Relaxed structures: Fm-3m NaCl(100) on Cmc21 HfGeTe4(010)

9 cells of NaCl(100) on 3 of HfGeTe4(010), with [011] along [10-1]; the film is strained by −0.3% and −4.7% in the plane and +1.1% along its normal. The learned potential PET-MAD placed the film on the substrate, for up to three pairs of terminations. DFT then relaxed up to 6 Å on each side of the interface, with the rest of the substrate held and the rest of the film rigid, and the same atoms of each slab alone.

The interface (63 Cl, 18 Ge, 18 Hf, 63 Na and 72 Te atoms), relaxed in r2SCAN+rVV10:
234
Lattice="3.9803 11.0356 0 -11.9408 0 0 0 0 57.6" pbc="T T F"
Te -7.958 10.693 7.123
Te -3.978 10.693 7.123
Te 0.003 10.693 7.123
Te -7.959 2.099 8.368
Te -3.979 2.099 8.368
Te 0.002 2.099 8.368
Te -5.976 8.017 8.71
Te -1.996 8.017 8.71
Te 1.984 8.017 8.71
Hf -9.952 0.031 9.25
Hf -5.972 0.031 9.25
Hf -1.992 0.031 9.25
Te -9.951 4.679 10.376
Te -5.971 4.679 10.376
Te -1.991 4.679 10.376
Ge -7.963 7.636 10.475
Ge -3.983 7.636 10.475
Ge -0.003 7.636 10.475
Ge -9.952 2.111 11.153
Ge -5.972 2.111 11.153
Ge -1.992 2.111 11.153
Te -7.961 10.209 11.257
Te -3.981 10.209 11.257
Te -0.001 10.209 11.257
Hf -7.961 5.528 12.377
Hf -3.98 5.528 12.377
Hf 0 5.528 12.377
Te -7.961 2.525 12.9
Te -3.98 2.525 12.9
Te 0 2.525 12.9
Te -5.97 7.589 13.208
Te -1.99 7.589 13.208
Te 1.99 7.589 13.208
Te -9.951 5.193 14.543
Te -5.97 5.193 14.543
Te -1.99 5.193 14.543
Te -5.97 10.711 15.16
Te -1.99 10.711 15.16
Te 1.99 10.711 15.16
Te -9.951 2.071 16.494
Te -5.97 2.071 16.494
Te -1.99 2.071 16.494
Te -7.961 8.043 16.802
Te -3.98 8.043 16.802
Te 0 8.043 16.802
Hf -7.961 0.01 17.325
Hf -3.98 0.01 17.325
Hf 0 0.01 17.325
Te -7.961 4.68 18.474
Te -3.98 4.68 18.474
Te 0 4.68 18.474
Ge -5.97 7.607 18.548
Ge -1.99 7.607 18.548
Ge 1.99 7.607 18.548
Ge -7.961 2.09 19.251
Ge -3.98 2.09 19.251
Ge 0 2.09 19.251
Te -5.97 10.198 19.326
Te -1.99 10.198 19.326
Te 1.99 10.198 19.326
Hf -5.97 5.528 20.474
Hf -1.99 5.528 20.474
Hf 1.99 5.528 20.474
Te -9.951 2.525 20.998
Te -5.97 2.525 20.998
Te -1.99 2.525 20.998
Te -7.961 7.589 21.306
Te -3.98 7.589 21.306
Te 0 7.589 21.306
Te -7.961 5.193 22.64
Te -3.98 5.193 22.64
Te 0 5.193 22.64
Te -7.961 10.711 23.257
Te -3.98 10.711 23.257
Te 0 10.711 23.257
Te -7.961 2.071 24.591
Te -3.98 2.071 24.591
Te 0 2.071 24.591
Te -5.97 8.043 24.899
Te -1.99 8.043 24.899
Te 1.99 8.043 24.899
Hf -9.95 0.009 25.421
Hf -5.968 0.008 25.42
Hf -1.994 0.007 25.419
Te -9.95 4.666 26.518
Te -5.965 4.67 26.529
Te -1.99 4.665 26.528
Ge -7.965 7.629 26.636
Ge -3.978 7.628 26.636
Ge 0.001 7.628 26.64
Ge -9.953 2.092 27.343
Ge -5.967 2.092 27.341
Ge -2 2.089 27.343
Te -7.961 10.204 27.422
Te -3.976 10.205 27.422
Te 0.004 10.203 27.426
Hf -7.965 5.541 28.506
Hf 0 5.533 28.51
Hf -3.979 5.552 28.514
Te -7.955 2.503 29.095
Te -3.987 2.515 29.103
Te -0.006 2.491 29.095
Te -5.984 7.63 29.362
Te -1.993 7.598 29.421
Te 1.981 7.575 29.477
Te -9.953 5.062 30.57
Te -1.982 5.143 30.616
Te -5.963 5.214 30.625
Cl -5.981 0.414 33.492
Cl -9.519 1.664 33.487
Cl -1.108 2.869 33.514
Cl -3.326 7.768 33.538
Cl -6.857 8.983 33.498
Cl 1.549 10.208 33.499
Na -0.001 0.408 33.561
Na -3.534 1.605 33.595
Cl 0.218 6.564 33.623
Na 2.659 7.766 33.629
Na -0.894 9.003 33.585
Na -4.435 10.229 33.568
Na -7.084 2.847 33.687
Cl -4.622 4.042 33.674
Na 1.316 4.105 33.724
Cl -8.16 5.313 33.73
Na -5.734 6.54 33.7
Na -2.214 5.331 33.78
Na -5.974 0.408 36.358
Cl -0.004 0.412 36.375
Na -9.521 1.634 36.365
Cl -3.541 1.625 36.402
Cl -7.089 2.849 36.439
Na -1.119 2.853 36.38
Na -4.653 4.077 36.434
Cl 1.31 4.085 36.445
Cl -5.737 6.55 36.444
Na 0.228 6.559 36.412
Na -3.314 7.785 36.383
Cl 2.659 7.78 36.421
Na -6.855 8.999 36.356
Cl -0.888 9.003 36.396
Cl -4.429 10.228 36.379
Na 1.547 10.219 36.357
Na -8.181 5.32 36.454
Cl -2.211 5.319 36.465
Cl -5.974 0.412 39.22
Na -0.004 0.412 39.22
Cl -9.512 1.639 39.22
Na -3.542 1.639 39.22
Na -7.08 2.865 39.22
Cl -1.109 2.865 39.22
Cl -4.647 4.091 39.22
Na 1.323 4.091 39.22
Cl -8.185 5.317 39.22
Na -2.215 5.317 39.22
Na -5.753 6.543 39.22
Cl 0.218 6.543 39.22
Cl -3.32 7.77 39.22
Na 2.65 7.77 39.22
Cl -6.858 8.996 39.22
Na -0.888 8.996 39.22
Na -4.426 10.222 39.22
Cl 1.544 10.222 39.22
Na -5.974 0.412 42.028
Cl -0.004 0.412 42.028
Na -9.512 1.639 42.028
Cl -3.542 1.639 42.028
Cl -7.08 2.865 42.028
Na -1.109 2.865 42.028
Na -4.647 4.091 42.028
Cl 1.323 4.091 42.028
Na -8.185 5.317 42.028
Cl -2.215 5.317 42.028
Cl -5.753 6.543 42.028
Na 0.218 6.543 42.028
Na -3.32 7.77 42.028
Cl 2.65 7.77 42.028
Na -6.858 8.996 42.028
Cl -0.888 8.996 42.028
Cl -4.426 10.222 42.028
Na 1.544 10.222 42.028
Cl -5.974 0.412 44.835
Na -0.004 0.412 44.835
Cl -9.512 1.639 44.835
Na -3.542 1.639 44.835
Na -7.08 2.865 44.835
Cl -1.109 2.865 44.835
Cl -4.647 4.091 44.835
Na 1.323 4.091 44.835
Cl -8.185 5.317 44.835
Na -2.215 5.317 44.835
Na -5.753 6.543 44.835
Cl 0.218 6.543 44.835
Cl -3.32 7.77 44.835
Na 2.65 7.77 44.835
Cl -6.858 8.996 44.835
Na -0.888 8.996 44.835
Na -4.426 10.222 44.835
Cl 1.544 10.222 44.835
Cl 0 0.415 47.628
Cl -3.538 1.641 47.628
Cl -7.076 2.867 47.628
Cl 1.327 4.093 47.628
Cl -2.211 5.319 47.628
Cl -5.749 6.546 47.628
Cl 2.653 7.772 47.628
Cl -0.885 8.998 47.628
Cl -4.423 10.224 47.628
Na -5.965 0.419 47.66
Na -9.503 1.645 47.66
Na -1.1 2.871 47.66
Na -4.638 4.097 47.66
Na -8.176 5.323 47.66
Na 0.227 6.55 47.66
Na -3.311 7.776 47.66
Na -6.849 9.002 47.66
Na 1.554 10.228 47.66
Na -0.002 0.414 50.39
Na -3.54 1.641 50.39
Na -7.078 2.867 50.39
Na 1.325 4.093 50.39
Na -2.213 5.319 50.39
Na -5.751 6.545 50.39
Na 2.652 7.771 50.39
Na -0.886 8.998 50.39
Na -4.424 10.224 50.39
Cl -5.972 0.413 50.505
Cl -9.51 1.64 50.505
Cl -1.107 2.866 50.505
Cl -4.645 4.092 50.505
Cl -8.184 5.318 50.505
Cl 0.219 6.544 50.505
Cl -3.319 7.771 50.505
Cl -6.857 8.997 50.505
Cl 1.546 10.223 50.505

The strained slab of Fm-3m NaCl(100) alone (63 Cl and 63 Na atoms), relaxed in r2SCAN+rVV10:
126
Lattice="3.9803 11.0356 0 -11.9408 0 0 0 0 30.24" pbc="T T F"
Cl -5.976 0.416 6.648
Cl -1.113 2.869 6.646
Cl -4.649 4.096 6.65
Cl 0.217 6.547 6.646
Cl -6.856 8.999 6.648
Cl -9.515 1.64 6.652
Cl -8.187 5.321 6.65
Cl -3.32 7.773 6.652
Cl 1.547 10.228 6.652
Na -0.011 0.411 6.764
Na -3.546 1.643 6.765
Na -7.082 2.869 6.763
Na 1.321 4.093 6.768
Na -2.216 5.32 6.764
Na -5.754 6.548 6.769
Na 2.649 7.775 6.766
Na -0.888 9.001 6.765
Na -4.432 10.223 6.768
Na -5.974 0.416 9.475
Cl -0.005 0.416 9.518
Na -9.513 1.641 9.48
Cl -3.544 1.643 9.518
Cl -7.082 2.868 9.518
Na -1.113 2.869 9.478
Na -4.649 4.097 9.477
Cl 1.321 4.095 9.518
Na -8.188 5.321 9.479
Cl -2.216 5.322 9.52
Cl -5.756 6.548 9.521
Na 0.216 6.548 9.476
Na -3.322 7.771 9.479
Cl 2.649 7.774 9.518
Na -6.861 9.002 9.478
Cl -0.889 9 9.518
Cl -4.428 10.224 9.519
Na 1.543 10.228 9.483
Cl -5.976 0.415 12.31
Na -0.005 0.415 12.31
Cl -9.514 1.642 12.31
Na -3.543 1.642 12.31
Na -7.081 2.868 12.31
Cl -1.111 2.868 12.31
Cl -4.649 4.094 12.31
Na 1.321 4.094 12.31
Cl -8.187 5.32 12.31
Na -2.216 5.32 12.31
Na -5.755 6.546 12.31
Cl 0.216 6.546 12.31
Cl -3.322 7.773 12.31
Na 2.648 7.773 12.31
Cl -6.86 8.999 12.31
Na -0.89 8.999 12.31
Na -4.428 10.225 12.31
Cl 1.543 10.225 12.31
Na -5.976 0.415 15.117
Cl -0.005 0.415 15.117
Na -9.514 1.642 15.117
Cl -3.543 1.642 15.117
Cl -7.081 2.868 15.117
Na -1.111 2.868 15.117
Na -4.649 4.094 15.117
Cl 1.321 4.094 15.117
Na -8.187 5.32 15.117
Cl -2.216 5.32 15.117
Cl -5.755 6.546 15.117
Na 0.216 6.546 15.117
Na -3.322 7.773 15.117
Cl 2.648 7.773 15.117
Na -6.86 8.999 15.117
Cl -0.89 8.999 15.117
Cl -4.428 10.225 15.117
Na 1.543 10.225 15.117
Cl -5.976 0.415 17.925
Na -0.005 0.415 17.925
Cl -9.514 1.642 17.925
Na -3.543 1.642 17.925
Na -7.081 2.868 17.925
Cl -1.111 2.868 17.925
Cl -4.649 4.094 17.925
Na 1.321 4.094 17.925
Cl -8.187 5.32 17.925
Na -2.216 5.32 17.925
Na -5.755 6.546 17.925
Cl 0.216 6.546 17.925
Cl -3.322 7.773 17.925
Na 2.648 7.773 17.925
Cl -6.86 8.999 17.925
Na -0.89 8.999 17.925
Na -4.428 10.225 17.925
Cl 1.543 10.225 17.925
Na -5.966 0.422 20.749
Cl -0.002 0.418 20.717
Na -9.504 1.648 20.749
Cl -3.54 1.644 20.717
Cl -7.078 2.87 20.717
Na -1.102 2.874 20.749
Na -4.64 4.1 20.749
Cl 1.325 4.096 20.717
Na -8.178 5.326 20.749
Cl -2.213 5.322 20.717
Cl -5.751 6.549 20.717
Na 0.225 6.553 20.749
Na -3.313 7.779 20.749
Cl 2.652 7.775 20.717
Na -6.851 9.005 20.749
Cl -0.886 9.001 20.717
Cl -4.424 10.227 20.717
Na 1.552 10.231 20.749
Na -0.004 0.417 23.479
Na -3.542 1.644 23.479
Na -7.08 2.87 23.479
Na 1.323 4.096 23.479
Na -2.215 5.322 23.479
Na -5.753 6.548 23.479
Na 2.65 7.774 23.479
Na -0.888 9.001 23.479
Na -4.426 10.227 23.479
Cl -5.974 0.416 23.594
Cl -9.512 1.643 23.594
Cl -1.109 2.869 23.594
Cl -4.647 4.095 23.594
Cl -8.185 5.321 23.594
Cl 0.218 6.547 23.594
Cl -3.32 7.773 23.594
Cl -6.858 9 23.594
Cl 1.544 10.226 23.594
